Relaxed structures: P-6m2 MoC(10-10) on C2/c MgGeO3(110)

8 cells of MoC(10-10) on 2 of MgGeO3(110), with [2-42-3] along [1-10]; the film is strained by +1.6% and −0.3% in the plane and −0.4% along its normal. The learned potential PET-MAD placed the film on the substrate, for up to three pairs of terminations. DFT then relaxed up to 6 Å on each side of the interface, with the rest of the substrate held and the rest of the film rigid, and the same atoms of each slab alone.

The interface (40 C, 24 Ge, 24 Mg, 40 Mo and 72 O atoms), relaxed in r2SCAN+rVV10:
200
Lattice="-0.8669 6.4606 0 -10.2907 0 0 0 0 44.8" pbc="T T F"
O -6.721 6.324 6.727
O -1.575 6.324 6.727
Mg -6.556 1.532 7.385
Mg -1.411 1.532 7.385
O -7.309 3.426 7.358
O -2.164 3.426 7.358
Ge -6.634 4.982 7.75
Ge -1.489 4.982 7.75
O -8.276 1.024 8.087
O -3.131 1.024 8.087
O -10.055 4.701 8.335
O -4.91 4.701 8.335
Mg -8.936 2.863 8.514
Mg -3.791 2.863 8.514
O -5.538 1.97 9.02
O -0.392 1.97 9.02
Ge -9.213 6.108 9.112
Ge -4.068 6.108 9.112
O -7.523 5.46 9.311
O -2.378 5.46 9.311
O -7.995 2.823 10.328
O -2.849 2.823 10.328
Ge -6.302 2.24 10.524
Ge -1.157 2.24 10.524
O -9.927 6.398 10.646
O -4.782 6.398 10.646
O -10.58 3.661 11.202
O -5.435 3.661 11.202
Mg -6.479 5.563 11.269
Mg -1.334 5.563 11.269
O -6.404 0.991 11.722
O -1.259 0.991 11.722
Ge -8.893 3.405 11.773
Ge -3.748 3.405 11.773
O -8.14 4.865 12.184
O -2.995 4.865 12.184
Mg -8.165 0.201 12.481
Mg -3.02 0.201 12.481
O -8.985 2.096 12.907
O -3.839 2.096 12.907
O -10.786 5.879 13.234
O -5.641 5.879 13.234
Mg -5.593 1.313 13.66
Mg -0.447 1.313 13.66
O -6.485 3.11 13.957
O -1.339 3.11 13.957
O -7.346 0.516 14.398
O -2.201 0.516 14.398
Ge -10.88 4.582 14.393
Ge -5.735 4.582 14.393
Mg -8.165 2.398 14.81
Mg -3.02 2.398 14.81
O -9.178 4.308 14.948
O -4.033 4.308 14.948
O -9.846 1.504 15.471
O -4.701 1.504 15.471
Ge -8.307 5.743 15.625
Ge -3.162 5.743 15.625
O -6.605 5.173 15.865
O -1.46 5.173 15.865
O -7.153 2.424 16.726
O -2.007 2.424 16.726
Ge -5.451 1.853 16.966
Ge -0.305 1.853 16.966
O -9.057 6.092 17.12
O -3.912 6.092 17.12
O -9.726 3.288 17.642
O -4.58 3.288 17.642
Mg -10.738 5.199 17.78
Mg -5.593 5.199 17.78
O -5.545 0.62 18.193
O -0.4 0.62 18.193
Ge -8.024 3.015 18.198
Ge -2.878 3.015 18.198
O -7.274 4.487 18.634
O -2.128 4.487 18.634
Mg -8.165 6.283 18.93
Mg -3.02 6.283 18.93
O -8.118 1.718 19.357
O -2.972 1.718 19.357
O -9.919 5.5 19.683
O -4.774 5.5 19.683
Mg -9.871 0.935 20.11
Mg -4.726 0.935 20.11
O -5.633 2.729 20.371
O -0.474 2.73 20.398
Ge -10.008 4.196 20.828
Ge -4.871 4.187 20.811
O -6.493 0.144 20.894
O -1.335 0.132 20.875
Mg -7.307 2.036 21.279
Mg -2.145 2.022 21.284
O -3.182 3.941 21.412
O -8.328 3.953 21.443
O -8.998 1.179 21.946
O -3.844 1.19 21.894
Ge -7.442 5.379 22.124
Ge -2.289 5.356 22.093
O -10.889 4.761 22.289
O -5.754 4.761 22.267
O -6.326 2.08 23.197
O -1.172 1.965 23.29
Ge -4.608 1.488 23.393
Ge -9.727 1.438 23.473
O -3.021 5.67 23.608
O -8.16 5.658 23.661
O -3.754 2.905 24.132
Mg -4.744 4.825 24.071
O -8.863 2.867 24.224
Mg -9.884 4.772 24.152
O -4.665 0.149 24.431
O -9.776 0.126 24.568
Ge -2.08 2.612 24.733
Ge -7.129 2.756 24.671
O -1.249 4.069 24.994
O -6.301 4.176 25.088
Mg -2.019 5.905 25.353
Mg -7.093 5.974 25.434
O -2.237 1.221 25.868
O -6.721 1.574 25.925
C -2.595 1.353 27.332
C -6.662 2.044 27.347
C -8.276 4.603 27.365
C -4.265 3.732 27.489
C -1.929 5.405 27.495
C -5.879 6.178 27.471
C -8.973 0.564 27.621
C -10.611 2.93 27.589
Mo -4.63 1.727 28.103
Mo -8.643 2.543 28.131
Mo -2.283 3.377 28.147
Mo -6.242 4.164 28.062
Mo -10.225 4.975 28.142
Mo -3.904 5.758 28.133
Mo -7.01 0.079 28.19
Mo -0.652 0.939 28.195
C -1.867 0.126 29.821
C -5.818 0.929 29.808
C -3.477 2.53 29.793
C -7.429 3.345 29.771
C -1.115 4.167 29.83
C -5.089 4.961 29.794
C -9.052 5.769 29.837
C -9.796 1.741 29.856
Mo -3.845 0.526 30.631
Mo -7.809 1.339 30.645
Mo -1.493 2.145 30.648
Mo -5.455 2.948 30.617
Mo -9.417 3.757 30.641
Mo -3.102 4.564 30.634
Mo -7.062 5.365 30.632
Mo -11.036 6.181 30.653
C -8.989 0.525 32.309
C -2.666 1.332 32.309
C -6.633 2.14 32.309
C -10.6 2.947 32.309
C -4.277 3.755 32.309
C -8.244 4.562 32.309
C -1.921 5.37 32.309
C -5.888 6.178 32.309
Mo -7.006 0.124 33.145
Mo -0.683 0.931 33.145
Mo -4.65 1.739 33.145
Mo -8.617 2.546 33.145
Mo -2.294 3.354 33.145
Mo -6.261 4.162 33.145
Mo -10.229 4.969 33.145
Mo -3.905 5.777 33.145
C -1.864 0.12 34.817
C -5.831 0.927 34.817
C -9.798 1.735 34.817
C -3.475 2.543 34.817
C -7.442 3.35 34.817
C -1.119 4.158 34.817
C -5.086 4.965 34.817
C -9.054 5.773 34.817
Mo -3.843 0.527 35.654
Mo -7.811 1.334 35.654
Mo -1.487 2.142 35.654
Mo -5.455 2.949 35.654
Mo -9.422 3.757 35.654
Mo -3.099 4.565 35.654
Mo -7.066 5.372 35.654
Mo -11.034 6.18 35.654
C -8.988 0.521 37.384
C -2.665 1.329 37.384
C -6.632 2.136 37.384
C -10.6 2.944 37.384
C -4.277 3.752 37.384
C -8.244 4.559 37.384
C -1.92 5.367 37.384
C -5.888 6.174 37.384
Mo -7.002 0.12 38.067
Mo -0.678 0.927 38.067
Mo -4.646 1.735 38.067
Mo -8.613 2.543 38.067
Mo -2.29 3.35 38.067
Mo -6.257 4.158 38.067
Mo -10.225 4.965 38.067
Mo -3.901 5.773 38.067

The strained slab of P-6m2 MoC(10-10) alone (40 C and 40 Mo atoms), relaxed in r2SCAN+rVV10:
80
Lattice="-0.8669 6.4606 0 -10.2907 0 0 0 0 24" pbc="T T F"
C -8.994 0.521 6.715
C -2.671 1.329 6.716
C -6.638 2.137 6.715
C -10.605 2.944 6.714
C -4.282 3.751 6.716
C -8.25 4.559 6.716
C -1.927 5.367 6.715
C -5.894 6.174 6.715
Mo -7.01 0.118 7.284
Mo -0.686 0.926 7.284
Mo -4.654 1.733 7.284
Mo -8.621 2.541 7.284
Mo -2.298 3.348 7.284
Mo -6.265 4.156 7.284
Mo -10.233 4.963 7.284
Mo -3.909 5.771 7.284
C -1.866 0.117 8.994
C -5.833 0.924 8.994
C -9.801 1.732 8.994
C -3.477 2.54 8.994
C -7.445 3.347 8.994
C -1.121 4.155 8.994
C -5.089 4.962 8.994
C -9.056 5.77 8.994
Mo -3.851 0.519 9.806
Mo -7.818 1.327 9.806
Mo -1.495 2.135 9.806
Mo -5.462 2.942 9.806
Mo -9.43 3.75 9.806
Mo -3.106 4.557 9.806
Mo -7.074 5.365 9.806
Mo -11.041 6.173 9.806
C -8.996 0.518 11.477
C -2.673 1.326 11.477
C -6.64 2.133 11.477
C -10.607 2.941 11.477
C -4.284 3.748 11.477
C -8.251 4.556 11.477
C -1.928 5.364 11.477
C -5.895 6.171 11.477
Mo -7.013 0.117 12.312
Mo -0.689 0.925 12.312
Mo -4.657 1.732 12.312
Mo -8.624 2.54 12.312
Mo -2.301 3.348 12.312
Mo -6.268 4.155 12.312
Mo -10.236 4.963 12.312
Mo -3.912 5.77 12.312
C -1.87 0.114 13.984
C -5.838 0.921 13.984
C -9.805 1.729 13.984
C -3.482 2.536 13.984
C -7.449 3.344 13.984
C -1.126 4.151 13.984
C -5.093 4.959 13.984
C -9.061 5.766 13.984
Mo -3.85 0.52 14.822
Mo -7.818 1.328 14.822
Mo -1.494 2.135 14.822
Mo -5.462 2.943 14.822
Mo -9.429 3.751 14.822
Mo -3.106 4.558 14.822
Mo -7.073 5.366 14.822
Mo -11.04 6.173 14.822
C -8.995 0.515 16.552
C -2.672 1.323 16.552
C -6.639 2.13 16.552
C -10.607 2.938 16.552
C -4.283 3.745 16.552
C -8.251 4.553 16.552
C -1.927 5.36 16.552
C -5.895 6.168 16.552
Mo -7.009 0.114 17.234
Mo -0.685 0.921 17.234
Mo -4.653 1.729 17.234
Mo -8.62 2.536 17.234
Mo -2.297 3.344 17.234
Mo -6.264 4.151 17.234
Mo -10.232 4.959 17.234
Mo -3.908 5.766 17.234
